Relaxed crystal structures

HfS2 (R-3m), relaxed in r2SCAN+rVV10:
{"group": "R-3m", "cell": {"a": 3.633, "c": 18.019}, "sites": [["Hf", "3a", 0, 0, 0], ["S", "6c", 0, 0, 0.2536]]}

HfS2 (P63mc), relaxed in r2SCAN+rVV10:
{"group": "P6_3mc", "cell": {"a": 3.632, "c": 11.89}, "sites": [["Hf", "2b", "1/3", "2/3", 0], ["S", "2a", 0, 0, 0.1209], ["S", "2b", "1/3", "2/3", 0.3792]]}

NiHfS2 (P3m1), relaxed in r2SCAN+rVV10:
{"group": "P3m1", "cell": {"a": 3.659, "c": 5.705}, "sites": [["Hf", "1a", 0, 0, 0], ["S", "1b", "1/3", "2/3", 0.2571], ["S", "1c", "2/3", "1/3", 0.7363], ["Ni", "1b", "1/3", "2/3", 0.658]]}

NiHfS2 (P63mc), relaxed in r2SCAN+rVV10:
{"group": "P6_3mc", "cell": {"a": 3.655, "c": 11.449}, "sites": [["Hf", "2b", "1/3", "2/3", 0], ["S", "2a", 0, 0, 0.129], ["S", "2b", "1/3", "2/3", 0.3694], ["Ni", "2a", 0, 0, 0.3287]]}

NiHfS2 (P-3m1), relaxed in r2SCAN+rVV10:
{"group": "P-3m1", "cell": {"a": 3.659, "c": 11.746}, "sites": [["Hf", "2c", 0, 0, 0.2473], ["S", "2d", "1/3", "2/3", 0.8729], ["S", "2d", "1/3", "2/3", 0.3776], ["Ni", "2d", "1/3", "2/3", 0.5772]]}

Ni2Hf2SeS3 (P3m1), relaxed in r2SCAN+rVV10:
{"group": "P3m1", "cell": {"a": 3.678, "c": 11.673}, "sites": [["Hf", "1b", "1/3", "2/3", 0], ["Se", "1a", 0, 0, 0.1398], ["Ni", "1a", 0, 0, 0.3483], ["S", "1b", "1/3", "2/3", 0.3847], ["Hf", "1c", "2/3", "1/3", 0.513], ["S", "1a", 0, 0, 0.6387], ["Ni", "1a", 0, 0, 0.8349], ["S", "1c", "2/3", "1/3", 0.8739]]}

NiHfS2 (R3m), relaxed in r2SCAN+rVV10:
{"group": "R3m", "cell": {"a": 3.58, "c": 18.528}, "sites": [["Hf", "3a", 0, 0, 0], ["Ni", "3a", 0, 0, 0.136], ["S", "3a", 0, 0, 0.2542], ["S", "3a", 0, 0, 0.7547]]}

NiHf2S4 (Cm), relaxed in r2SCAN+rVV10:
{"group": "Cm", "cell": {"a": 13.109, "b": 3.642, "c": 6.223, "beta": 118.37}, "sites": [["Hf", "2a", 0, 0, 0], ["Hf", "2a", 0.5058, 0, 0.4931], ["S", "2a", 0.1305, 0, 0.7894], ["S", "2a", 0.6311, 0, 0.2891], ["S", "2a", 0.8734, 0, 0.2081], ["S", "2a", 0.3775, 0, 0.697], ["Ni", "2a", 0.328, 0, 0.9901]]}

NiHfS2 (R3m), relaxed in r2SCAN+rVV10:
{"group": "R3m", "cell": {"a": 3.678, "c": 18.093}, "sites": [["Hf", "3a", 0, 0, 0], ["Ni", "3a", 0, 0, 0.4335], ["S", "3a", 0, 0, 0.2538], ["S", "3a", 0, 0, 0.7533]]}
